Relaxed structures from a DFT study of an O vacancy holding one H in amorphous In-Ga oxide (In:Ga = 3:1)

They can include metastable forms and reference structures, such as a clean host or a free molecule. Learned potentials proposed many of the starting structures, and made any amorphous part.

A periodic cell (Ga18HIn54O107, charge -1), relaxed in HSE06:
180
Lattice="13.3473 0 0 0 13.3473 0 0 0 13.3473" pbc="T T T"
In 5.877 9.926 0.012
In 8.574 12.105 0.179
O 10.346 0.134 0.344
O 3.66 4.807 0.292
In 7.976 7.037 0.344
Ga 5.556 5.108 0.53
O 7.35 0.571 0.619
O 4.375 0.635 0.817
In 3.775 2.676 0.847
In 0.39 10.931 0.809
O 1.884 1.596 0.869
In 10.464 9.736 0.924
O 5.82 3.339 0.957
In 1.921 5.827 1.15
O 9.459 5.984 1.269
O 0.05 6.836 1.334
In 3.16 9.041 1.283
O 7.042 11.045 1.264
O 11.575 3.862 1.437
In 0.096 2.515 1.547
O 6.34 6.409 1.567
In 2.639 13.09 1.638
O 8.961 8.595 1.84
In 7.453 2.294 1.946
O 12.216 10.013 1.911
O 5.115 9.241 2.026
O 3.322 11.126 1.961
O 9.623 11.515 1.964
O 3.183 7.083 2.264
O 1.388 9.362 2.264
Ga 10.482 13.242 2.255
O 11.892 1.269 2.433
O 1.039 4.398 2.434
O 0.851 12.243 2.476
O 9.177 1.149 2.799
In 12.48 5.326 2.807
Ga 9.617 7.1 2.773
In 12.982 8.332 2.916
O 3.631 3.003 2.961
O 8.472 3.799 3.048
In 5.085 11.24 3.023
In 8.115 10.415 3.094
In 10.405 2.764 3.219
O 11.365 7.041 3.2
In 5.611 7.489 3.161
O 0.983 1.887 3.458
O 3.883 13.296 3.506
O 6.337 1.672 3.663
O 11.463 12.378 3.715
Ga 4.524 1.667 3.777
In 1.817 10.801 3.789
O 6.768 11.937 3.822
In 13.19 0.26 3.868
H 10.699 9.387 3.86
Ga 7.64 5.114 4.041
O 6.842 8.94 4.002
O 8.478 6.756 4.129
In 1.978 3.48 4.239
O 11.819 3.884 4.178
O 5.854 5.559 4.159
In 2.475 7.064 4.213
O 0.437 6.655 4.273
Ga 11.507 10.649 4.285
O 13.175 9.827 4.58
O 3.821 10.892 4.76
O 4.35 7.691 4.945
In 7.06 0.236 5.014
O 2.148 8.997 5.121
O 1.479 12.497 5.131
O 2.815 5.217 5.177
Ga 9.068 10.941 5.542
O 3.863 1.723 5.578
O 10.086 2.19 5.599
In 3.569 12.863 5.648
O 12.439 0.804 5.809
O 8.009 4.605 5.762
In 7.485 8.261 5.8
Ga 3.985 9.358 5.802
O 8.73 12.738 5.949
In 4.775 5.7 5.964
In 12.004 3.058 6.122
O 0.713 3.597 6.097
O 10.898 11.066 6.118
Ga 8.582 2.981 6.228
In 0.313 5.756 6.236
Ga 0.661 9.197 6.185
O 5.549 12.834 6.373
O 7.164 1.819 6.503
In 10.569 0.172 6.554
O 11.65 5.379 6.579
O 5.719 9.544 6.582
O 6.323 6.897 6.915
In 0.453 12.705 6.907
O 8.262 10.008 6.997
In 4.977 2.241 7.217
O 8.969 7.187 7.236
O 0.44 7.677 7.151
O 0.32 10.586 7.31
O 5.451 4.268 7.448
Ga 10.71 6.569 7.543
In 6.494 11.315 7.503
O 3.329 9.344 7.59
In 7.714 5.468 7.658
O 3.85 6.474 7.84
O 2.68 12.394 7.769
O 0.942 1.072 8.027
O 8.709 3.552 8.018
O 11.264 8.303 8.104
In 11.711 10.575 8.076
O 12.009 12.688 8.09
O 0.962 5.226 8.185
In 5.133 8.287 8.247
O 11.882 2.685 8.262
In 1.258 3.184 8.293
O 9.67 0.794 8.406
In 7.755 1.504 8.61
O 3.179 2.244 8.636
In 8.941 8.88 8.682
Ga 3.249 10.829 8.677
Ga 2.306 6.264 8.822
O 5.763 1.455 8.932
O 5.04 11.106 9.035
O 7.41 12.558 9.013
Ga 2.439 0.438 9.066
O 10.35 5.594 9.139
In 13.086 7.998 9.203
In 4.969 5.233 9.336
O 6.945 8.778 9.258
In 12.616 0.944 9.409
In 10.349 3.477 9.431
O 10.032 10.679 9.376
O 7.07 5.808 9.643
O 1.658 7.63 9.804
In 9.478 12.617 9.84
O 2.979 4.929 9.959
O 12.661 9.943 10.039
O 4.628 7.484 10.227
O 0.478 2.616 10.276
O 2.479 10.345 10.255
In 5.699 12.602 10.333
O 3.678 0.163 10.429
O 8.512 2.679 10.429
O 0.986 13.169 10.371
In 4.531 2.127 10.547
O 9.618 8.149 10.497
Ga 10.482 6.546 10.734
O 11.181 0.277 10.756
O 5.549 3.879 10.785
O 12.319 6.875 10.849
In 6.622 7.554 10.891
In 10.874 9.72 11.225
In 0.832 11.168 11.212
In 7.55 4.404 11.27
In 2.858 8.461 11.28
O 11.176 3.674 11.47
O 6.057 1.041 11.629
O 8.453 12.942 11.573
Ga 12.882 3.132 11.776
In 2.38 4.587 11.847
O 9.294 5.69 11.877
O 3.064 2.534 12.014
In 1.69 0.862 12.158
In 8.173 1.503 12.163
O 5.684 11.762 12.293
O 6.564 5.832 12.441
Ga 11.712 0.005 12.5
O 1.902 6.676 12.493
O 12.494 11.655 12.521
O 7.208 8.559 12.553
O 1.082 9.427 12.606
O 9.632 10.588 12.586
O 12.942 1.457 12.732
In 13.271 7.594 12.668
O 4.089 8.982 12.816
O 0.636 4.102 12.882
O 11.426 8.499 12.852
O 1.761 12.288 13.057
Ga 5.737 0.034 13.184
O 8.439 3.233 13.241
In 10.168 4.404 13.341

A periodic cell (Ga18HIn54O107, charge +1), relaxed in r2SCAN:
180
Lattice="13.3473 0 0 0 13.3473 0 0 0 13.3473" pbc="T T T"
In 8.546 12.125 0.122
O 3.653 4.829 0.316
In 7.927 7.006 0.337
O 10.39 0.016 0.36
Ga 5.537 5.129 0.507
O 7.354 0.567 0.593
O 4.372 0.599 0.845
O 1.904 1.624 0.812
In 3.805 2.671 0.833
O 5.833 3.348 0.89
In 10.389 9.598 0.921
In 0.264 10.945 0.869
In 1.968 5.868 1.191
In 3.051 9.143 1.233
O 6.989 11.094 1.179
O 9.432 5.974 1.277
O 0.063 6.867 1.366
In 0.195 2.648 1.512
O 11.559 3.955 1.473
O 6.304 6.405 1.596
In 2.554 13.147 1.65
In 7.455 2.356 1.881
O 8.86 8.527 1.86
O 5.07 9.338 2.01
O 3.205 11.169 2.007
O 9.445 11.346 2.01
Ga 10.637 0.321 2.141
O 1.233 9.458 2.234
O 11.914 10.073 2.249
O 3.172 7.207 2.301
O 12.005 1.498 2.469
O 1.089 4.441 2.487
O 0.729 12.273 2.496
O 9.226 1.344 2.693
H 10.09 11.65 2.675
In 12.505 5.387 2.826
Ga 9.551 7.024 2.805
In 7.87 10.215 2.924
O 3.703 3.045 2.953
O 8.399 3.894 3.034
In 12.953 8.325 2.968
In 5.018 11.355 3.018
In 5.439 7.51 3.117
O 11.296 7.091 3.23
In 10.356 3.004 3.273
O 1.156 1.843 3.402
O 11.31 12.513 3.535
O 3.907 13.3 3.509
O 6.381 1.616 3.609
Ga 4.565 1.682 3.759
In 1.806 10.848 3.794
In 13.208 0.355 3.881
O 6.809 11.794 3.86
Ga 7.509 5.142 4.045
O 6.784 8.861 4.014
O 11.878 3.96 4.223
O 5.735 5.592 4.159
O 8.455 6.734 4.207
Ga 11.489 10.767 4.178
In 2.046 3.454 4.286
O 0.397 6.687 4.285
In 2.433 7.102 4.26
O 12.957 9.743 4.644
O 3.814 10.932 4.775
In 7.077 0.188 4.982
O 4.296 7.729 4.987
O 2.066 9.079 5.078
O 1.457 12.524 5.115
O 2.746 5.253 5.245
O 10.085 2.217 5.538
Ga 9.288 10.864 5.458
O 3.859 1.773 5.551
O 7.883 4.568 5.744
In 3.563 12.899 5.675
O 12.442 0.818 5.795
In 7.514 8.162 5.781
Ga 3.986 9.404 5.804
O 8.778 12.636 5.8
In 4.736 5.705 6.014
O 0.736 3.559 6.116
O 11.058 11.234 6.12
Ga 8.564 2.975 6.183
In 12 3.078 6.158
In 0.347 5.723 6.241
Ga 0.602 9.194 6.194
O 5.564 12.844 6.347
In 10.571 0.154 6.521
O 7.176 1.779 6.481
O 11.668 5.344 6.595
O 5.75 9.553 6.552
O 8.375 9.947 6.815
O 6.305 6.888 6.939
In 0.457 12.708 6.917
In 4.99 2.244 7.218
O 8.976 7.131 7.22
O 0.456 7.659 7.155
O 0.379 10.585 7.344
O 5.475 4.274 7.504
Ga 10.719 6.536 7.539
In 6.541 11.294 7.456
O 3.322 9.345 7.573
In 7.69 5.425 7.663
O 2.687 12.405 7.755
O 3.834 6.488 7.864
O 0.957 1.08 8.031
O 8.744 3.541 7.974
O 11.253 8.303 8.086
In 11.778 10.607 8.12
O 12.031 12.715 8.121
O 0.909 5.225 8.234
In 5.154 8.319 8.228
O 11.944 2.702 8.297
In 1.259 3.184 8.31
O 9.693 0.814 8.353
In 7.764 1.515 8.588
O 3.204 2.247 8.627
In 9.025 8.878 8.606
Ga 3.246 10.829 8.665
Ga 2.289 6.241 8.827
O 5.759 1.376 8.935
O 5.043 11.128 8.989
O 7.454 12.537 8.951
Ga 2.439 0.437 9.062
O 10.359 5.595 9.151
In 13.086 7.973 9.2
O 7.014 8.884 9.164
In 12.635 0.94 9.433
In 10.361 3.475 9.427
In 4.985 5.306 9.394
O 10.057 10.675 9.363
O 7.127 5.848 9.656
O 1.661 7.615 9.823
In 9.492 12.626 9.79
O 2.983 4.93 9.982
O 12.688 9.924 10.068
O 4.734 7.517 10.218
O 0.547 2.583 10.344
O 2.52 10.328 10.265
In 5.697 12.642 10.268
O 8.511 2.692 10.394
O 0.96 13.114 10.36
O 3.619 0.192 10.478
In 4.522 2.165 10.519
O 9.585 8.166 10.512
Ga 10.471 6.562 10.733
O 11.167 0.265 10.759
O 5.586 3.888 10.774
In 6.798 7.644 10.816
O 12.307 6.891 10.872
In 2.937 8.423 11.226
In 10.883 9.752 11.241
In 7.566 4.43 11.28
In 0.877 11.136 11.263
O 11.178 3.667 11.475
O 8.465 12.961 11.533
O 6.031 1.055 11.621
Ga 12.869 3.09 11.799
In 2.342 4.574 11.869
O 9.289 5.723 11.893
O 3.095 2.568 12.021
In 1.731 0.861 12.097
In 8.113 1.529 12.115
O 5.661 11.773 12.228
O 6.546 5.857 12.434
O 1.91 6.657 12.502
O 12.424 11.563 12.535
Ga 11.75 13.31 12.469
O 7.237 8.596 12.556
O 9.592 10.554 12.628
O 12.931 1.412 12.736
In 13.315 7.584 12.664
O 1.108 9.44 12.717
O 4.069 8.949 12.819
O 11.495 8.544 12.895
O 0.598 4.055 12.959
O 1.682 12.3 13.081
Ga 5.714 0.022 13.167
O 8.449 3.242 13.233
In 10.188 4.426 13.331
In 5.83 9.936 13.291

A periodic cell (Ga18HIn54O107, charge +1), relaxed in HSE06:
180
Lattice="13.3473 0 0 0 13.3473 0 0 0 13.3473" pbc="T T T"
In 8.577 12.126 0.113
O 3.64 4.809 0.334
In 7.887 7.004 0.346
O 10.416 0.007 0.356
Ga 5.528 5.113 0.519
O 7.359 0.564 0.592
O 4.378 0.598 0.845
O 1.908 1.614 0.843
In 3.801 2.659 0.861
O 5.82 3.341 0.927
In 10.401 9.596 0.903
In 0.278 10.946 0.877
O 7.044 11.057 1.126
In 1.97 5.893 1.191
O 9.389 5.972 1.264
In 3.077 9.146 1.273
O 0.07 6.88 1.365
In 0.207 2.659 1.514
O 11.538 3.977 1.467
O 6.252 6.431 1.58
In 2.582 13.124 1.642
O 8.874 8.53 1.84
In 7.449 2.341 1.897
O 5.09 9.346 2.028
O 3.221 11.16 2.039
O 9.462 11.335 1.996
Ga 10.661 0.335 2.127
O 1.246 9.467 2.241
O 11.936 10.066 2.21
O 3.158 7.216 2.314
O 12.029 1.506 2.446
O 1.083 4.461 2.467
O 0.759 12.278 2.499
H 10.112 11.653 2.643
O 9.256 1.371 2.659
In 12.502 5.392 2.818
Ga 9.552 7.027 2.784
In 7.877 10.216 2.892
O 3.697 3.016 2.982
O 8.383 3.883 3.046
In 12.956 8.33 2.955
In 5.458 7.522 3.139
In 5.009 11.339 3.071
O 11.303 7.091 3.184
In 10.35 3.026 3.253
O 1.118 1.894 3.428
O 11.338 12.506 3.496
O 3.905 13.286 3.525
O 6.382 1.583 3.618
Ga 4.568 1.66 3.786
In 1.807 10.856 3.803
O 6.821 11.798 3.812
In 13.218 0.363 3.866
O 6.824 8.86 4.013
Ga 7.528 5.145 4.067
O 11.848 3.981 4.216
O 5.761 5.622 4.177
O 8.477 6.731 4.2
Ga 11.465 10.766 4.168
In 2.029 3.495 4.265
O 0.398 6.684 4.293
In 2.423 7.112 4.267
O 12.918 9.723 4.632
O 3.802 10.921 4.799
In 7.07 0.163 4.997
O 4.282 7.739 4.983
O 2.044 9.085 5.082
O 1.464 12.524 5.121
O 2.771 5.259 5.219
Ga 9.293 10.878 5.469
O 3.906 1.717 5.588
O 10.084 2.229 5.554
In 3.573 12.883 5.699
O 12.436 0.811 5.772
O 7.891 4.565 5.761
In 7.516 8.168 5.788
Ga 3.973 9.397 5.825
O 8.799 12.655 5.765
In 4.737 5.72 6.013
In 11.991 3.088 6.144
O 0.718 3.583 6.107
O 11.053 11.249 6.128
Ga 8.559 2.967 6.203
Ga 0.566 9.196 6.181
In 0.331 5.739 6.257
O 5.585 12.769 6.332
In 10.572 0.169 6.523
O 7.174 1.77 6.489
O 11.67 5.356 6.607
O 5.743 9.537 6.566
O 8.368 9.949 6.811
O 6.311 6.888 6.931
In 0.448 12.72 6.902
In 4.99 2.267 7.238
O 8.974 7.134 7.229
O 0.437 7.671 7.161
O 0.352 10.596 7.318
O 5.452 4.285 7.49
Ga 10.719 6.548 7.548
In 6.528 11.266 7.489
O 3.328 9.341 7.588
In 7.692 5.435 7.663
O 2.692 12.403 7.763
O 3.848 6.485 7.884
O 0.96 1.078 8.026
O 8.723 3.545 7.99
O 11.252 8.307 8.092
In 11.772 10.635 8.12
O 12.045 12.733 8.111
O 0.969 5.216 8.211
In 5.155 8.307 8.233
O 9.654 0.767 8.345
O 11.884 2.676 8.273
In 1.265 3.178 8.289
In 7.758 1.511 8.594
O 3.195 2.256 8.638
In 9.027 8.882 8.602
Ga 3.242 10.827 8.674
O 5.764 1.395 8.931
Ga 2.303 6.25 8.858
O 5.035 11.108 9.008
O 7.428 12.514 8.98
Ga 2.439 0.439 9.066
O 10.365 5.593 9.149
In 13.09 8.004 9.203
O 7.02 8.861 9.157
In 12.637 0.949 9.424
In 10.354 3.485 9.429
In 4.982 5.285 9.389
O 10.053 10.678 9.352
O 7.102 5.846 9.652
O 1.657 7.626 9.834
In 9.478 12.617 9.8
O 3.001 4.966 10.03
O 12.677 9.943 10.061
O 4.724 7.545 10.225
O 0.502 2.613 10.293
O 2.499 10.333 10.267
In 5.681 12.624 10.279
O 3.651 0.183 10.447
O 8.508 2.691 10.398
O 0.984 13.14 10.378
In 4.524 2.148 10.531
O 9.595 8.163 10.494
O 11.186 0.235 10.738
Ga 10.477 6.561 10.727
O 5.593 3.867 10.75
In 6.774 7.637 10.805
O 12.309 6.914 10.862
In 2.928 8.445 11.239
In 10.881 9.725 11.222
In 7.563 4.428 11.269
In 0.877 11.15 11.272
O 11.17 3.659 11.474
O 8.489 12.98 11.546
O 6.033 1.042 11.623
Ga 12.862 3.087 11.779
In 2.346 4.56 11.892
O 9.294 5.705 11.869
O 3.085 2.545 12.024
In 1.719 0.856 12.132
In 8.096 1.534 12.115
O 5.649 11.772 12.235
O 6.546 5.822 12.447
O 1.896 6.646 12.514
O 7.201 8.568 12.545
O 12.472 11.586 12.55
Ga 11.758 13.306 12.451
O 9.637 10.568 12.611
O 12.946 1.406 12.703
In 13.314 7.595 12.663
O 1.088 9.445 12.7
O 4.043 8.984 12.839
O 0.6 4.023 12.946
O 11.49 8.534 12.879
O 1.714 12.299 13.093
Ga 5.724 0.017 13.172
O 8.438 3.236 13.225
In 10.164 4.424 13.324
In 5.827 9.938 13.284

A periodic cell (Ga18HIn54O107, charge +1), relaxed in r2SCAN:
180
Lattice="13.3473 0 0 0 13.3473 0 0 0 13.3473" pbc="T T T"
In 10.238 4.487 0.005
In 8.27 12.036 0.024
In 5.827 9.868 0.061
O 10.22 0.347 0.181
O 3.663 4.893 0.341
In 7.977 7.007 0.307
O 7.399 0.626 0.546
Ga 5.548 5.165 0.542
O 1.892 1.645 0.798
In 3.777 2.722 0.83
O 4.381 0.645 0.854
O 5.826 3.381 0.937
In 10.426 9.895 0.861
In 0.275 10.999 0.908
In 1.89 5.85 1.168
In 2.955 9.093 1.172
O 9.48 6.032 1.289
O 13.339 6.87 1.353
In 0.101 2.567 1.487
O 11.588 3.919 1.468
O 6.843 11.079 1.474
O 6.346 6.461 1.587
In 2.553 13.163 1.613
O 8.985 8.658 1.824
O 9.482 11.662 1.796
In 7.453 2.36 1.888
O 3.176 11.161 1.913
O 4.95 9.251 1.997
Ga 10.366 0.011 2.137
O 11.841 1.312 2.33
O 3.097 7.185 2.264
O 1.212 9.463 2.282
O 11.9 10.096 2.307
O 1.039 4.42 2.461
O 0.75 12.288 2.529
O 9.118 1.227 2.784
Ga 9.599 7.138 2.772
In 5.034 11.294 2.842
In 12.473 5.356 2.856
O 3.659 3.009 2.969
O 8.449 3.864 3.038
In 12.937 8.311 2.975
In 8.175 10.323 3.014
In 5.522 7.547 3.139
In 10.385 2.826 3.218
O 11.306 7.067 3.322
O 1.023 1.869 3.382
O 3.923 13.252 3.465
O 6.359 1.574 3.596
Ga 4.541 1.641 3.746
O 11.303 12.539 3.684
In 13.106 0.356 3.837
In 1.866 10.865 3.782
Ga 7.598 5.152 4.034
O 6.824 8.998 3.969
O 8.437 6.813 4.13
Ga 11.555 10.806 4.131
O 6.711 11.741 4.079
In 1.988 3.475 4.235
O 11.862 3.86 4.185
O 5.816 5.614 4.164
In 2.455 7.124 4.236
O 0.422 6.675 4.282
O 12.94 9.699 4.663
O 3.898 10.907 4.696
H 6.421 11.203 4.837
O 4.325 7.746 4.975
In 7.115 0.32 5.068
O 2.098 9.103 5.117
O 1.52 12.5 5.139
O 2.769 5.262 5.214
Ga 9.278 10.906 5.45
O 3.921 1.702 5.561
O 10.095 2.203 5.576
O 8.018 4.636 5.747
In 7.531 8.18 5.718
In 3.617 12.858 5.669
O 12.472 0.829 5.812
Ga 3.991 9.424 5.806
O 8.79 12.679 5.795
In 4.756 5.716 5.988
In 12.017 3.085 6.144
O 0.752 3.575 6.098
O 11.034 11.151 6.083
Ga 8.613 3.02 6.229
In 0.384 5.743 6.237
Ga 0.602 9.209 6.192
O 5.624 12.785 6.345
In 10.581 0.181 6.509
O 7.188 1.865 6.525
O 5.777 9.6 6.516
O 11.697 5.354 6.559
O 8.383 9.944 6.78
O 6.336 6.922 6.911
In 0.465 12.716 6.903
In 4.992 2.274 7.242
O 9.009 7.141 7.19
O 0.472 7.678 7.167
O 0.374 10.603 7.342
O 5.509 4.309 7.484
Ga 10.75 6.539 7.517
In 6.542 11.271 7.549
O 3.418 9.442 7.622
In 7.707 5.459 7.668
O 3.86 6.52 7.834
O 2.741 12.426 7.793
O 0.943 1.074 8.037
O 8.735 3.568 8.033
O 11.265 8.305 8.102
In 11.777 10.598 8.098
O 11.983 12.713 8.102
O 0.936 5.233 8.228
In 5.185 8.31 8.201
O 11.988 2.735 8.298
In 1.242 3.186 8.299
O 9.714 0.881 8.353
In 9.034 8.88 8.544
O 3.209 2.272 8.589
In 7.785 1.587 8.67
Ga 2.319 6.256 8.797
Ga 3.328 10.904 8.767
O 5.774 1.347 8.927
O 7.58 12.522 8.864
Ga 2.418 0.469 9.047
O 10.408 5.599 9.132
O 7.022 8.945 9.13
In 13.106 8.002 9.213
O 5.111 11.256 9.15
O 10.057 10.664 9.337
In 12.61 0.939 9.433
In 10.394 3.482 9.44
In 5.035 5.324 9.399
O 7.174 5.846 9.676
O 1.685 7.625 9.801
In 9.563 12.645 9.752
O 3.035 4.99 9.976
O 12.665 9.94 10.098
O 4.803 7.523 10.208
O 0.575 2.574 10.339
O 2.508 10.338 10.298
In 6.095 12.627 10.396
O 0.793 13.068 10.373
In 4.506 2.137 10.521
O 8.624 2.645 10.49
O 9.485 8.127 10.481
O 3.368 0.316 10.598
O 5.631 3.844 10.699
Ga 10.451 6.555 10.714
O 11.107 0.387 10.802
In 6.9 7.666 10.782
O 12.268 6.967 10.89
In 2.997 8.415 11.177
In 10.807 9.704 11.198
In 0.839 11.154 11.295
In 7.562 4.325 11.354
O 8.337 12.985 11.398
O 11.213 3.708 11.482
O 5.963 1.027 11.565
Ga 12.924 3.164 11.783
In 2.4 4.659 11.865
O 9.296 5.735 11.906
In 1.75 0.894 12.039
O 3.126 2.67 12.048
In 8.766 1.458 12.291
O 6.577 5.822 12.448
O 6.01 11.778 12.412
Ga 11.742 0.061 12.518
O 1.914 6.761 12.506
O 9.479 10.598 12.504
O 7.23 8.6 12.571
O 12.946 1.5 12.749
In 13.277 7.653 12.685
O 12.32 11.65 12.692
O 4.043 9.046 12.781
O 1.054 9.509 12.796
O 0.631 4.175 12.913
O 11.464 8.655 12.911
O 1.642 12.342 13.07
Ga 5.741 0.177 13.157
O 8.519 3.268 13.27

A periodic cell (Ga18HIn54O107, charge +1), relaxed in HSE06:
180
Lattice="13.3473 0 0 0 13.3473 0 0 0 13.3473" pbc="T T T"
In 8.266 12.023 0.022
In 5.833 9.848 0.088
O 10.255 0.373 0.154
In 7.944 6.978 0.309
O 3.653 4.877 0.367
O 7.404 0.627 0.541
Ga 5.538 5.142 0.569
O 4.386 0.637 0.849
O 1.895 1.626 0.815
In 3.77 2.705 0.849
In 10.427 9.898 0.857
In 0.297 11.007 0.899
O 5.816 3.364 0.976
In 1.888 5.876 1.166
In 2.977 9.094 1.204
O 9.462 6.042 1.275
O 13.344 6.886 1.346
In 0.111 2.58 1.466
O 11.583 3.943 1.451
O 6.852 11.054 1.493
O 6.311 6.47 1.583
In 2.579 13.14 1.605
O 8.997 8.671 1.829
O 9.491 11.679 1.762
In 7.445 2.346 1.914
O 3.203 11.151 1.929
O 4.962 9.235 2.016
Ga 10.38 0.023 2.102
O 11.856 1.332 2.297
O 3.064 7.197 2.275
O 1.217 9.484 2.266
O 11.898 10.085 2.302
O 1.033 4.442 2.438
O 0.777 12.293 2.526
O 9.152 1.26 2.735
In 12.473 5.363 2.848
Ga 9.605 7.148 2.76
In 5.048 11.274 2.866
O 3.65 2.971 2.989
O 8.439 3.861 3.046
In 12.95 8.317 2.962
In 8.201 10.326 3.03
In 10.391 2.852 3.172
In 5.553 7.548 3.166
O 11.322 7.072 3.284
O 0.974 1.925 3.389
O 3.93 13.235 3.47
O 6.369 1.542 3.619
O 11.334 12.536 3.626
In 13.1 0.376 3.799
Ga 4.549 1.615 3.766
In 1.875 10.867 3.784
O 6.846 8.986 3.983
Ga 7.625 5.157 4.059
O 8.466 6.813 4.134
Ga 11.588 10.818 4.114
O 6.706 11.741 4.093
In 1.975 3.508 4.207
O 11.818 3.894 4.176
O 5.846 5.63 4.183
In 2.457 7.119 4.247
O 0.43 6.673 4.294
O 12.97 9.703 4.636
O 3.9 10.894 4.705
H 6.424 11.207 4.851
O 4.322 7.739 4.978
In 7.094 0.306 5.119
O 2.103 9.099 5.119
O 1.544 12.488 5.146
O 2.8 5.253 5.185
Ga 9.258 10.926 5.449
O 3.97 1.647 5.587
O 10.092 2.227 5.607
In 7.536 8.187 5.733
In 3.628 12.834 5.682
O 12.455 0.821 5.771
O 8.027 4.64 5.773
Ga 3.992 9.414 5.814
O 8.816 12.709 5.782
In 4.763 5.72 5.987
O 11.03 11.09 6.021
In 12.006 3.11 6.124
O 0.73 3.6 6.083
Ga 0.6 9.215 6.183
Ga 8.604 3.023 6.26
In 0.366 5.765 6.254
O 5.631 12.727 6.361
In 10.565 0.238 6.521
O 7.186 1.865 6.545
O 5.774 9.58 6.537
O 11.698 5.373 6.576
O 8.381 9.947 6.784
O 6.343 6.919 6.911
In 0.44 12.729 6.863
O 9.008 7.151 7.213
O 0.46 7.696 7.175
In 4.98 2.285 7.261
O 0.343 10.622 7.311
O 5.483 4.309 7.474
Ga 10.751 6.557 7.532
O 3.43 9.443 7.63
In 6.521 11.238 7.583
In 7.711 5.479 7.68
O 2.749 12.424 7.809
O 3.873 6.512 7.853
O 0.927 1.065 8.012
O 8.709 3.583 8.063
O 11.27 8.314 8.107
In 11.757 10.61 8.067
O 11.957 12.723 8.051
O 0.995 5.222 8.201
In 5.178 8.292 8.205
O 11.92 2.705 8.265
In 1.248 3.178 8.266
O 9.655 0.858 8.36
O 3.191 2.271 8.582
In 9.029 8.893 8.553
In 7.767 1.613 8.701
Ga 2.333 6.263 8.828
Ga 3.324 10.902 8.776
O 5.769 1.357 8.924
O 7.563 12.467 8.897
Ga 2.388 0.466 9.044
O 10.416 5.604 9.138
O 7.02 8.925 9.131
In 13.111 8.037 9.221
O 5.101 11.241 9.183
O 10.061 10.675 9.324
In 12.602 0.936 9.405
In 10.39 3.496 9.444
In 5.034 5.297 9.393
O 7.144 5.853 9.682
O 1.681 7.633 9.813
In 9.543 12.64 9.758
O 3.055 5.023 10.022
O 12.652 9.961 10.081
O 4.786 7.548 10.216
O 0.536 2.592 10.272
O 2.491 10.338 10.3
In 6.116 12.575 10.424
O 0.778 13.071 10.365
In 4.499 2.115 10.528
O 8.629 2.644 10.507
O 9.507 8.142 10.471
O 3.32 0.343 10.601
O 5.65 3.807 10.662
Ga 10.456 6.568 10.713
O 11.122 0.356 10.769
In 6.86 7.667 10.779
O 12.27 6.996 10.89
In 2.987 8.435 11.194
In 10.81 9.707 11.189
In 0.828 11.161 11.286
In 7.559 4.315 11.354
O 8.347 12.997 11.415
O 11.215 3.703 11.475
O 5.924 0.968 11.552
Ga 12.929 3.16 11.747
In 2.41 4.651 11.891
O 9.3 5.73 11.89
In 1.753 0.879 12.052
O 3.131 2.666 12.062
In 8.787 1.459 12.311
O 6.043 11.753 12.439
Ga 11.762 0.065 12.485
O 6.57 5.773 12.469
O 1.905 6.755 12.517
O 9.491 10.602 12.498
O 7.199 8.56 12.574
O 12.976 1.496 12.704
In 13.277 7.672 12.685
O 12.354 11.67 12.696
O 4.03 9.067 12.801
O 1.039 9.52 12.769
O 0.634 4.148 12.889
O 11.474 8.683 12.902
O 1.667 12.335 13.07
Ga 5.75 0.162 13.165
O 8.523 3.27 13.261
In 10.228 4.492 13.339
